Relaxed structures from a DFT study of an O vacancy holding one H in amorphous In-Ga-Zn oxide (In:Ga:Zn = 10:1:1)

They can include metastable forms and reference structures, such as a clean host or a free molecule. Learned potentials proposed many of the starting structures, and made any amorphous part.

A periodic cell (Ga6HIn60O104Zn6, charge -1), relaxed in HSE06:
177
Lattice="13.3636 0 0 0 13.3636 0 0 0 13.3636" pbc="T T T"
O 0.428 1.869 0.001
In 4.263 3.341 0.171
O 3.563 8.226 0.16
In 6.357 9.997 0.169
In 10.648 3.576 0.306
O 0.905 6.136 0.512
In 8.117 6.416 0.637
O 2.256 13.041 0.806
O 11.112 1.573 0.935
O 4.197 5.581 0.907
O 12.512 4.168 1.04
O 1.442 9.386 0.98
In 7.674 3.311 1.245
O 2.561 3.059 1.318
O 6.685 8.213 1.326
O 4.605 10.76 1.301
Zn 8.36 12.568 1.252
In 2.59 6.987 1.49
In 12.805 9.359 1.496
O 10.127 9.753 1.456
O 7.916 1.137 1.803
O 5.674 2.896 1.801
O 7.429 10.963 1.786
O 4.611 0.179 1.882
In 12.929 2.232 1.952
O 7.093 5.178 1.997
O 10.171 12.701 2.107
O 12.235 7.566 2.206
In 2.709 1.173 2.302
O 9.602 3.334 2.288
In 2.836 10.3 2.344
In 13.015 5.69 2.53
Zn 5.131 4.74 2.551
In 8.297 9.137 2.584
O 8.836 7.085 2.668
Zn 5.379 7.973 2.842
In 6.133 1.046 2.896
In 9.868 1.274 2.85
H 1.532 11.345 2.917
O 3.483 8.355 2.991
O 12.629 10.652 3.053
In 5.694 11.185 3.082
O 0.809 1.158 3.198
In 10.637 11.009 3.176
O 1.588 6.4 3.255
Zn 10.689 7.451 3.348
O 0.458 3.885 3.396
O 11.645 2.198 3.77
O 5.497 6.254 3.817
O 11.362 5.708 3.878
O 6.495 9.334 3.906
O 3.999 3.782 4.026
In 7.619 5.973 3.965
O 9.891 9.118 4.104
O 3.862 11.227 4.067
O 6.684 12.634 4.058
In 10.45 3.945 4.239
In 2.185 4.644 4.289
O 3.395 0.996 4.354
In 0.628 10.307 4.624
O 8.424 4.237 4.687
In 2.148 7.897 4.798
O 9.164 1.225 4.888
O 6.073 1.668 4.855
In 0.148 2.328 4.862
Ga 3.083 12.638 4.952
O 10.123 11.585 5.091
Ga 4.429 2.472 5.271
O 1.329 12.154 5.439
O 3.02 6.12 5.66
In 7.59 2.737 5.827
In 5.125 5.818 5.862
O 6.992 6.952 5.895
O 12.411 9.769 5.934
Ga 9.594 13.101 5.914
O 1.344 3.738 6.048
In 6.36 9.011 5.978
In 10.283 9.69 6.121
In 6.24 12.823 6.051
O 5.726 3.797 6.25
O 11.274 3.753 6.203
O 0.607 7.141 6.187
O 4.09 12.527 6.51
O 0.006 1.385 6.734
O 4.421 8.669 6.779
Ga 12.791 8.271 6.93
O 8.322 9.132 6.901
O 3.626 2.263 6.96
O 6.126 10.857 7.014
O 8.15 12.638 6.962
In 11.216 2.002 7.225
O 11.053 7.618 7.21
O 10.789 0.034 7.301
In 1.559 5.655 7.322
In 0.709 12.638 7.327
O 9.028 5.414 7.4
O 8.772 2.367 7.492
In 11.159 5.495 7.463
O 6.149 0.919 7.586
In 3.999 10.609 7.625
In 1.602 2.509 7.829
O 4.983 5.736 7.913
In 8.14 7.168 7.89
In 4.195 0.518 8.204
In 4.705 3.696 8.223
O 13.094 5.085 8.22
O 10.308 10.424 8.151
O 1.902 10.856 8.159
In 8.068 10.857 8.164
O 2.069 0.417 8.469
In 7.93 0.792 8.746
O 2.598 4.292 8.689
In 4.501 7.531 8.744
O 13.064 8.809 8.662
O 2.36 7.013 8.805
In 8.657 3.947 8.936
O 6.547 7.85 9.029
O 12.987 12.531 9.081
O 11.681 2.252 9.197
O 4.166 12.082 9.33
In 10.97 12.138 9.254
In 11.129 8.847 9.449
In 1.601 8.922 9.409
O 6.392 3.489 9.489
O 10.657 4.85 9.495
O 3.782 9.37 9.512
O 8.962 12.444 9.539
O 4.122 2.05 9.689
O 9.213 7.999 9.735
O 0.825 2.523 9.876
O 7.012 10.571 9.941
In 12.597 4.091 10.019
In 2.119 12.006 10.038
Zn 13.102 0.869 10.091
O 8.123 5.541 10.124
O 8.84 2.207 10.175
O 6.751 0.284 10.431
In 2.416 5.574 10.484
Ga 10.549 2.013 10.675
In 5.023 10.748 10.718
O 4.454 6.128 10.831
O 11.717 7.256 10.818
In 7.407 8.542 10.803
In 6.338 5.05 10.94
In 9.891 6.25 10.926
O 1.06 10.393 10.937
O 11.034 10.465 10.9
In 5.793 1.921 11.024
In 2.536 1.989 11.035
O 11.313 0.36 11.072
O 1.403 0.197 11.285
O 1.686 7.763 11.326
In 7.867 12.045 11.33
O 0.468 5.134 11.374
O 11.322 3.314 11.717
O 5.574 9 11.83
Zn 12.737 10.729 11.784
O 3.336 11.29 11.928
O 2.768 3.876 11.961
In 13.262 7.1 12.172
O 6.881 6.636 12.268
O 8.245 9.855 12.285
O 4.165 1.323 12.389
O 6.006 3.524 12.358
O 6.012 11.814 12.444
In 2.336 9.497 12.45
In 4.933 7.054 12.711
O 9.64 7.21 12.797
In 10.184 9.248 12.767
O 9.065 12.731 12.839
O 12.339 9.034 12.881
Ga 0.869 0.084 13.085
O 12.819 12.22 13.113
O 8.824 4.424 13.236
In 11.009 13.22 13.156
In 1.055 4.012 13.264
In 4.223 12.684 13.36

A periodic cell (Ga6HIn60O104Zn6, charge +1), relaxed in r2SCAN:
177
Lattice="13.3636 0 0 0 13.3636 0 0 0 13.3636" pbc="T T T"
O 0.455 1.818 0.047
In 6.362 9.977 0.113
In 4.241 3.324 0.212
In 10.629 3.598 0.3
O 3.427 8.205 0.289
O 0.899 6.112 0.571
In 8.153 6.426 0.622
O 11.095 1.585 0.924
O 4.263 5.534 0.916
O 1.334 9.845 0.907
O 2.243 12.987 0.89
In 7.606 3.299 1.11
O 12.493 4.166 1.074
Zn 8.323 12.611 1.2
O 6.659 8.185 1.266
O 4.571 10.668 1.278
O 2.543 3.095 1.396
O 10.256 9.793 1.404
In 12.697 9.475 1.456
In 2.644 6.764 1.575
O 7.451 10.972 1.704
O 7.876 1.149 1.759
O 5.622 2.868 1.853
In 12.906 2.21 1.979
O 7.099 5.166 1.955
O 4.657 13.348 1.965
O 10.124 12.728 2.07
O 9.545 3.371 2.24
In 2.836 10.039 2.247
In 2.679 1.18 2.311
O 12.365 7.687 2.349
In 8.334 9.188 2.544
Zn 5.177 4.698 2.605
In 13.043 5.732 2.559
O 8.86 7.129 2.636
In 9.821 1.305 2.821
Zn 5.463 7.944 2.831
In 6.125 1.055 2.916
In 5.688 11.283 2.931
O 3.557 8.241 3.043
O 12.691 10.881 2.962
In 10.667 11.091 3.179
O 0.799 1.167 3.264
Zn 10.725 7.502 3.35
O 0.438 3.904 3.432
O 1.636 6.396 3.363
O 11.596 2.2 3.753
O 5.528 6.236 3.821
O 6.488 9.406 3.806
O 11.35 5.75 3.867
In 7.652 5.971 3.917
O 3.689 11.207 4.016
O 4.061 3.803 4.103
O 9.922 9.173 4.051
O 6.677 12.595 4.063
In 10.44 3.97 4.194
O 3.431 1.029 4.324
In 2.202 4.605 4.337
In 0.59 10.291 4.516
O 8.42 4.245 4.691
H 3.788 10.48 4.705
O 9.133 1.22 4.894
O 6.083 1.625 4.897
In 0.06 2.39 4.91
In 2.482 7.913 4.931
Ga 2.963 12.781 5.012
O 10.146 11.598 5.103
Ga 4.476 2.481 5.333
O 1.269 12.177 5.383
In 7.637 2.703 5.828
O 3.115 6.042 5.752
In 5.2 5.732 5.895
O 6.938 7.016 5.9
In 6.319 9.065 5.872
O 4.06 9.154 5.927
O 12.448 9.804 5.876
Ga 9.587 13.096 5.928
O 1.322 3.764 6.102
In 10.292 9.68 6.104
In 6.234 12.824 6.058
O 11.322 3.745 6.155
O 0.87 7.367 6.249
O 5.782 3.744 6.335
O 4.076 12.538 6.447
O 13.329 1.386 6.756
O 8.31 9.148 6.835
Ga 12.838 8.315 6.891
O 3.619 2.257 6.983
O 6.059 10.802 7.039
O 8.132 12.61 6.959
O 11.101 7.626 7.076
In 11.158 2.009 7.237
O 10.796 0.009 7.316
In 1.593 5.661 7.349
In 0.6 12.641 7.292
O 9.001 5.413 7.351
In 11.143 5.505 7.411
O 8.815 2.349 7.512
In 3.905 10.605 7.549
O 6.137 0.918 7.605
In 1.581 2.494 7.857
In 8.102 7.176 7.853
O 5.054 5.73 7.975
O 10.323 10.409 8.142
O 1.826 10.834 8.097
In 4.18 0.507 8.222
O 13.092 5.157 8.213
In 8.056 10.819 8.161
In 4.702 3.679 8.3
O 2.036 0.393 8.431
O 13.052 8.805 8.643
O 2.604 4.266 8.742
In 7.918 0.777 8.767
In 8.635 3.954 8.932
O 2.397 6.96 8.87
O 6.513 7.948 8.962
In 4.537 7.341 9.118
O 13.003 12.516 9.131
O 11.659 2.249 9.207
O 3.813 9.315 9.339
O 4.093 12.05 9.281
In 10.963 12.141 9.264
O 10.627 4.842 9.447
In 11.129 8.835 9.437
In 1.599 8.888 9.368
O 8.946 12.419 9.531
O 6.379 3.456 9.59
O 4.104 2.013 9.742
O 9.2 7.997 9.694
O 0.802 2.517 9.91
O 6.992 10.553 9.945
In 12.569 4.103 10.002
In 2.021 12.013 9.976
Zn 13.069 0.877 10.129
O 8.078 5.59 10.081
O 8.801 2.207 10.207
O 6.693 0.222 10.414
In 2.374 5.518 10.554
Ga 10.522 2.011 10.69
In 4.991 10.751 10.657
O 11.726 7.218 10.767
In 7.397 8.515 10.786
O 4.459 6.086 10.933
In 9.885 6.231 10.912
O 1.041 10.355 10.887
O 11.013 10.449 10.92
O 11.299 0.352 11.073
In 5.789 1.869 11.078
In 2.506 1.959 11.083
In 6.41 4.983 11.077
O 1.381 0.168 11.323
O 1.705 7.732 11.338
In 7.853 12.019 11.322
O 0.428 5.106 11.419
O 11.317 3.327 11.709
O 5.479 8.967 11.79
Zn 12.744 10.716 11.761
O 3.316 11.274 11.895
O 2.76 3.858 12.011
In 13.247 7.086 12.177
O 6.879 6.67 12.267
O 8.219 9.832 12.276
In 2.3 9.497 12.434
O 5.981 11.796 12.436
O 4.146 1.31 12.464
O 6.091 3.441 12.494
In 10.201 9.268 12.704
In 4.935 7.109 12.821
O 9.674 7.225 12.779
O 12.381 8.988 12.839
O 9.041 12.763 12.805
Ga 0.859 0.017 13.128
O 8.811 4.463 13.137
O 12.799 12.17 13.119
In 10.996 13.206 13.168
In 1 3.979 13.291
In 4.191 12.64 13.36

A periodic cell (Ga6HIn60O104Zn6, charge +1), relaxed in HSE06:
177
Lattice="13.3636 0 0 0 13.3636 0 0 0 13.3636" pbc="T T T"
O 0.436 1.834 0.035
In 6.394 9.987 0.114
In 4.253 3.307 0.189
In 10.64 3.582 0.305
O 3.405 8.212 0.301
O 0.906 6.093 0.55
In 8.137 6.415 0.626
O 2.256 13.019 0.84
O 11.094 1.576 0.924
O 4.258 5.542 0.91
O 1.351 9.875 0.936
O 12.5 4.153 1.071
In 7.644 3.291 1.187
Zn 8.361 12.607 1.217
O 2.562 3.066 1.348
O 6.688 8.206 1.283
O 4.611 10.676 1.281
O 10.242 9.78 1.423
In 12.728 9.443 1.481
In 2.64 6.739 1.567
O 7.464 10.972 1.723
O 7.883 1.141 1.798
O 5.645 2.87 1.83
O 4.649 0.018 1.925
In 12.901 2.206 1.969
O 7.111 5.162 1.976
O 10.139 12.724 2.114
In 2.904 9.976 2.206
In 2.69 1.175 2.286
O 9.571 3.339 2.278
O 12.356 7.651 2.317
In 8.347 9.181 2.548
Zn 5.172 4.69 2.597
In 13.043 5.708 2.555
O 8.849 7.124 2.654
In 9.839 1.29 2.849
Zn 5.486 7.925 2.842
In 6.11 1.05 2.907
In 5.71 11.255 2.939
O 3.571 8.206 3.044
O 12.697 10.822 2.994
O 0.807 1.161 3.224
In 10.683 11.078 3.192
O 1.625 6.39 3.342
Zn 10.725 7.489 3.339
O 0.461 3.892 3.428
O 11.622 2.199 3.768
O 11.356 5.727 3.843
O 5.554 6.216 3.836
O 6.497 9.403 3.819
In 7.659 5.96 3.923
O 3.669 11.174 3.989
O 4.021 3.792 4.074
O 9.925 9.172 4.062
O 6.598 12.605 4.082
In 10.457 3.962 4.21
O 3.425 1.005 4.304
In 2.192 4.63 4.352
In 0.588 10.263 4.558
O 8.443 4.265 4.713
H 3.774 10.462 4.685
O 9.138 1.216 4.897
O 6.087 1.667 4.865
In 0.111 2.354 4.876
In 2.452 7.939 4.931
Ga 2.97 12.756 4.992
O 10.161 11.598 5.113
Ga 4.471 2.49 5.31
O 1.276 12.161 5.391
O 3.102 6.068 5.737
In 7.627 2.722 5.811
In 5.185 5.759 5.9
O 6.909 7.043 5.926
In 6.308 9.076 5.874
O 4.058 9.166 5.931
O 12.437 9.79 5.905
Ga 9.579 13.095 5.927
O 1.32 3.76 6.095
In 10.291 9.685 6.112
In 6.224 12.796 6.078
O 11.263 3.768 6.188
O 5.761 3.769 6.313
O 0.864 7.365 6.275
O 4.066 12.515 6.439
O 13.339 1.386 6.728
O 8.305 9.163 6.849
Ga 12.827 8.303 6.917
O 8.126 12.591 6.949
O 3.624 2.252 6.963
O 11.097 7.615 7.08
O 6.053 10.79 7.054
In 11.177 2.022 7.225
O 10.755 0.05 7.325
In 0.627 12.639 7.293
O 8.983 5.45 7.405
In 11.127 5.514 7.437
In 1.586 5.672 7.356
O 8.761 2.372 7.506
O 6.126 0.878 7.603
In 3.896 10.597 7.553
In 1.589 2.497 7.834
In 8.095 7.215 7.854
O 4.994 5.743 7.962
O 1.832 10.839 8.122
In 4.171 0.499 8.204
O 13.088 5.161 8.207
O 10.318 10.41 8.154
In 8.054 10.828 8.169
In 4.697 3.686 8.271
O 2.04 0.395 8.419
O 2.603 4.266 8.718
O 13.043 8.793 8.668
In 7.92 0.789 8.754
In 8.627 3.969 8.936
O 2.376 6.956 8.905
O 6.516 7.885 9.029
In 4.522 7.338 9.129
O 12.974 12.533 9.086
O 11.672 2.275 9.188
In 10.949 12.154 9.239
O 3.813 9.307 9.334
O 4.1 12.047 9.287
In 1.587 8.891 9.395
O 10.64 4.855 9.458
In 11.124 8.854 9.463
O 8.939 12.426 9.523
O 6.351 3.492 9.571
O 4.102 2.009 9.708
O 9.202 7.995 9.7
O 0.815 2.523 9.88
In 12.579 4.113 9.989
O 6.999 10.553 9.952
In 2.047 12.013 9.982
Zn 13.073 0.883 10.094
O 8.817 2.218 10.172
O 8.106 5.538 10.168
O 6.728 0.263 10.422
In 2.377 5.481 10.532
Ga 10.531 2.041 10.664
In 4.997 10.736 10.658
O 11.716 7.246 10.808
In 7.408 8.52 10.806
O 4.433 6.097 10.938
In 9.895 6.246 10.91
O 1.042 10.387 10.892
O 11.009 10.441 10.938
O 11.29 0.377 11.044
In 5.777 1.89 11.043
In 2.515 1.96 11.048
In 6.388 4.996 11.079
O 1.39 0.18 11.295
In 7.85 12.043 11.318
O 0.441 5.117 11.398
O 1.69 7.785 11.358
O 11.314 3.337 11.708
O 5.494 8.975 11.808
Zn 12.736 10.723 11.776
O 3.334 11.261 11.899
O 2.748 3.842 11.99
In 13.261 7.09 12.173
O 6.841 6.657 12.299
O 8.232 9.823 12.28
O 4.151 1.306 12.42
O 6.051 3.447 12.447
In 2.279 9.523 12.448
O 5.989 11.792 12.424
In 10.206 9.252 12.731
In 4.906 7.125 12.81
O 9.642 7.222 12.78
O 9.061 12.73 12.809
O 12.389 8.995 12.869
Ga 0.863 0.045 13.101
O 12.794 12.216 13.094
In 11 13.238 13.123
O 8.816 4.432 13.209
In 1.008 3.969 13.279
In 4.203 12.658 13.337

A periodic cell (Ga6HIn60O104Zn6, charge +1), relaxed in r2SCAN:
177
Lattice="13.3636 0 0 0 13.3636 0 0 0 13.3636" pbc="T T T"
O 0.444 1.76 0.02
In 6.372 9.983 0.141
In 4.246 3.314 0.202
In 10.623 3.562 0.285
O 3.437 8.203 0.278
O 0.856 6.122 0.587
In 8.133 6.445 0.633
O 11.09 1.551 0.919
O 4.228 5.547 0.918
O 1.377 9.831 0.929
O 2.247 12.927 0.878
O 12.513 4.107 1.025
In 7.615 3.312 1.113
O 4.604 10.69 1.246
Zn 8.327 12.586 1.24
O 2.53 3.057 1.349
O 6.658 8.193 1.313
O 10.433 9.831 1.395
In 12.705 9.77 1.354
In 2.626 6.824 1.591
O 7.894 1.149 1.754
O 5.639 2.896 1.839
O 7.447 10.956 1.77
O 4.65 0.094 1.895
In 12.914 2.153 1.95
O 7.108 5.178 1.969
O 10.133 12.713 2.103
O 9.567 3.364 2.232
In 2.704 1.144 2.295
In 2.841 10.183 2.277
In 13.091 5.63 2.468
O 12.559 7.896 2.529
Zn 5.163 4.719 2.59
In 8.248 9.195 2.646
O 8.855 7.156 2.651
In 9.829 1.299 2.828
Zn 5.398 7.969 2.838
In 6.138 1.065 2.901
In 5.593 11.276 3.007
O 3.496 8.309 3.067
O 12.743 10.924 3.052
O 0.802 1.1 3.221
In 10.695 11.094 3.224
O 1.57 6.404 3.337
H 13.153 8.034 3.284
O 0.473 3.849 3.402
Zn 10.692 7.515 3.353
O 11.363 5.755 3.64
O 11.621 2.197 3.748
O 5.505 6.26 3.813
O 3.579 11.373 3.815
In 7.631 5.974 3.933
O 6.426 9.4 3.873
O 9.923 9.173 4.049
O 6.669 12.605 4.045
O 4.054 3.828 4.085
In 10.472 3.977 4.171
O 3.399 1.066 4.339
In 2.195 4.633 4.331
In 0.641 10.331 4.629
O 8.457 4.257 4.679
O 9.143 1.222 4.894
O 6.087 1.645 4.875
In 0.129 2.317 4.871
Ga 2.986 12.734 4.933
In 2.535 8.002 5.034
O 10.111 11.578 5.129
Ga 4.456 2.476 5.298
O 1.252 12.231 5.398
O 3.086 6.045 5.731
In 7.636 2.724 5.818
In 5.174 5.745 5.885
O 6.973 6.966 5.89
In 6.3 9.007 5.939
O 12.411 9.764 5.875
Ga 9.578 13.1 5.933
In 6.225 12.82 6.044
O 1.313 3.755 6.081
O 11.297 3.788 6.144
In 10.274 9.666 6.13
O 0.829 7.337 6.232
O 5.779 3.756 6.308
O 4.157 8.792 6.324
O 4.068 12.515 6.42
O 13.328 1.398 6.753
Ga 12.824 8.296 6.912
O 8.306 9.123 6.856
O 3.617 2.262 6.968
O 6.064 10.804 7.029
O 8.125 12.612 6.963
O 11.084 7.607 7.099
In 11.164 2.029 7.21
O 10.798 0.022 7.305
In 1.571 5.651 7.333
In 0.617 12.66 7.305
O 8.997 5.389 7.377
O 8.814 2.348 7.505
In 11.13 5.493 7.464
In 3.918 10.588 7.539
O 6.133 0.921 7.585
In 1.583 2.502 7.849
In 8.094 7.145 7.881
O 5.061 5.72 7.965
O 1.835 10.826 8.088
In 4.174 0.5 8.186
O 13.084 5.128 8.228
O 10.31 10.402 8.156
In 8.043 10.817 8.16
In 4.709 3.668 8.272
O 2.039 0.4 8.451
O 2.602 4.267 8.721
O 13.041 8.806 8.658
In 7.911 0.771 8.751
O 2.374 6.962 8.847
In 8.625 3.934 8.952
In 4.51 7.383 9.007
O 6.507 7.955 8.957
O 12.999 12.5 9.126
O 11.659 2.226 9.194
In 10.96 12.148 9.236
O 4.116 12.048 9.264
In 11.111 8.821 9.443
In 1.601 8.888 9.367
O 3.796 9.33 9.393
O 10.62 4.823 9.49
O 8.951 12.423 9.531
O 6.389 3.453 9.567
O 4.111 2.009 9.715
O 9.19 7.982 9.721
O 0.804 2.505 9.913
In 12.571 4.076 10.016
O 7.008 10.548 9.956
In 2.059 11.998 9.974
Zn 13.081 0.858 10.128
O 8.071 5.589 10.086
O 8.807 2.183 10.21
O 6.699 0.221 10.406
In 2.39 5.516 10.528
Ga 10.529 1.977 10.68
In 5.005 10.75 10.659
O 11.712 7.209 10.775
In 7.383 8.514 10.796
O 4.459 6.11 10.888
In 9.87 6.219 10.945
O 1.057 10.352 10.891
O 10.997 10.43 10.93
In 6.375 5 11.044
O 11.312 0.322 11.082
In 2.517 1.934 11.062
In 5.79 1.872 11.057
O 1.372 0.137 11.315
O 1.719 7.728 11.338
In 7.862 12.026 11.325
O 0.443 5.097 11.417
O 11.333 3.28 11.71
Zn 12.739 10.686 11.697
O 5.491 8.977 11.813
O 3.326 11.283 11.881
O 2.773 3.848 11.983
In 13.261 7.079 12.153
O 6.871 6.667 12.274
O 8.227 9.806 12.305
O 4.145 1.303 12.434
In 2.326 9.5 12.435
O 6.005 11.796 12.431
O 6.079 3.454 12.465
In 10.211 9.257 12.714
In 4.912 7.1 12.788
O 9.702 7.209 12.828
O 12.41 8.958 12.846
O 9.048 12.713 12.837
O 8.82 4.469 13.139
Ga 0.869 13.326 13.121
O 12.799 12.079 13.167
In 11.002 13.168 13.171
In 1.02 3.936 13.256
In 4.214 12.64 13.346

A periodic cell (Ga6HIn60O104Zn6, charge +1), relaxed in HSE06:
177
Lattice="13.3636 0 0 0 13.3636 0 0 0 13.3636" pbc="T T T"
O 0.423 1.777 0.007
In 6.396 9.986 0.146
In 4.254 3.293 0.182
In 10.63 3.541 0.286
O 3.407 8.194 0.278
O 0.849 6.097 0.574
In 8.121 6.432 0.638
O 2.259 12.968 0.83
O 11.084 1.535 0.912
O 4.221 5.552 0.918
O 1.38 9.872 0.944
O 12.514 4.085 1.024
In 7.652 3.305 1.199
O 4.627 10.684 1.248
O 2.545 3.028 1.307
O 6.67 8.206 1.333
Zn 8.361 12.577 1.254
In 12.716 9.719 1.388
O 10.472 9.821 1.403
In 2.616 6.796 1.58
O 7.897 1.14 1.791
O 5.659 2.897 1.818
O 7.461 10.947 1.789
O 4.649 0.114 1.863
In 12.903 2.139 1.94
O 7.123 5.178 1.996
O 10.134 12.708 2.15
In 2.707 1.139 2.277
O 9.591 3.329 2.266
In 2.878 10.133 2.263
In 13.091 5.597 2.463
O 12.571 7.87 2.548
Zn 5.155 4.712 2.585
O 8.841 7.16 2.674
In 8.231 9.186 2.674
Zn 5.401 7.949 2.847
In 6.123 1.058 2.894
In 9.84 1.282 2.853
In 5.596 11.261 3.005
O 3.493 8.276 3.064
O 12.745 10.883 3.072
O 0.807 1.101 3.19
In 10.708 11.084 3.234
O 1.555 6.382 3.308
H 13.177 7.985 3.293
O 0.489 3.838 3.404
Zn 10.689 7.509 3.351
O 11.36 5.735 3.609
O 11.639 2.196 3.757
O 5.523 6.242 3.829
O 3.574 11.359 3.78
In 7.632 5.973 3.947
O 6.417 9.402 3.885
O 4.015 3.817 4.062
O 9.913 9.181 4.055
O 6.601 12.612 4.065
In 10.483 3.972 4.177
O 3.4 1.04 4.32
In 2.184 4.653 4.346
O 8.475 4.279 4.696
In 0.633 10.315 4.651
O 6.091 1.689 4.843
In 0.162 2.295 4.844
O 9.145 1.22 4.896
Ga 2.998 12.708 4.916
In 2.528 8.035 5.048
O 10.139 11.581 5.141
Ga 4.448 2.48 5.274
O 1.267 12.209 5.408
O 3.079 6.07 5.718
In 7.625 2.745 5.8
In 5.163 5.769 5.892
O 6.953 6.994 5.906
In 6.289 9.021 5.942
O 12.409 9.761 5.899
Ga 9.569 13.1 5.928
O 1.312 3.756 6.077
In 10.28 9.677 6.139
In 6.218 12.787 6.063
O 11.252 3.807 6.162
O 5.761 3.78 6.292
O 0.839 7.349 6.26
O 4.152 8.827 6.308
O 4.063 12.491 6.417
O 13.339 1.398 6.724
Ga 12.818 8.29 6.928
O 8.305 9.141 6.868
O 3.625 2.258 6.951
O 8.121 12.59 6.954
O 11.085 7.597 7.071
O 6.06 10.791 7.05
In 11.182 2.046 7.196
O 10.754 0.069 7.313
In 1.57 5.665 7.34
In 0.649 12.657 7.305
O 8.984 5.43 7.423
O 8.761 2.375 7.495
In 11.117 5.505 7.475
O 6.124 0.879 7.582
In 3.913 10.582 7.554
In 1.594 2.505 7.824
In 8.096 7.188 7.879
O 5.005 5.736 7.954
O 1.845 10.83 8.119
In 4.168 0.492 8.171
In 4.706 3.677 8.245
O 13.081 5.144 8.215
O 10.31 10.405 8.17
In 8.042 10.825 8.172
O 2.046 0.403 8.438
In 7.914 0.785 8.736
O 2.602 4.268 8.7
O 13.033 8.79 8.677
In 8.614 3.953 8.95
O 2.364 6.958 8.879
In 4.505 7.374 9.041
O 6.514 7.897 9.02
O 12.968 12.521 9.076
O 11.674 2.26 9.17
In 10.944 12.175 9.198
O 4.126 12.045 9.274
In 1.59 8.887 9.392
O 3.801 9.32 9.39
O 6.365 3.489 9.548
O 10.635 4.838 9.487
In 11.113 8.845 9.477
O 8.942 12.429 9.523
O 4.109 2.008 9.682
O 9.197 7.981 9.722
O 0.817 2.513 9.879
In 12.583 4.093 9.996
O 7.019 10.548 9.969
In 2.086 11.993 9.987
Zn 13.087 0.867 10.088
O 8.823 2.198 10.169
O 8.101 5.54 10.171
O 6.734 0.264 10.415
In 2.393 5.483 10.511
Ga 10.539 2.016 10.646
In 5.011 10.73 10.665
O 11.708 7.23 10.806
In 7.398 8.516 10.819
O 4.439 6.112 10.899
In 9.886 6.233 10.938
O 1.057 10.376 10.895
O 11.299 0.352 11.041
In 2.526 1.937 11.027
In 5.775 1.891 11.024
O 10.995 10.41 10.964
In 6.362 5.008 11.05
O 1.384 0.152 11.284
In 7.855 12.054 11.321
O 0.455 5.104 11.397
O 1.704 7.77 11.351
O 11.326 3.299 11.702
Zn 12.738 10.688 11.724
O 5.506 8.977 11.829
O 3.34 11.265 11.883
O 2.758 3.832 11.967
In 13.274 7.078 12.148
O 6.838 6.652 12.307
O 8.238 9.78 12.322
O 4.147 1.294 12.392
O 6.029 3.458 12.417
O 6.01 11.788 12.424
In 2.304 9.517 12.45
In 10.22 9.238 12.74
In 4.889 7.109 12.786
O 9.679 7.197 12.83
O 9.065 12.68 12.838
O 12.43 8.947 12.872
O 12.794 12.138 13.126
In 11.004 13.198 13.11
Ga 0.872 13.357 13.091
In 1.022 3.921 13.245
O 8.819 4.43 13.211
In 4.22 12.65 13.328
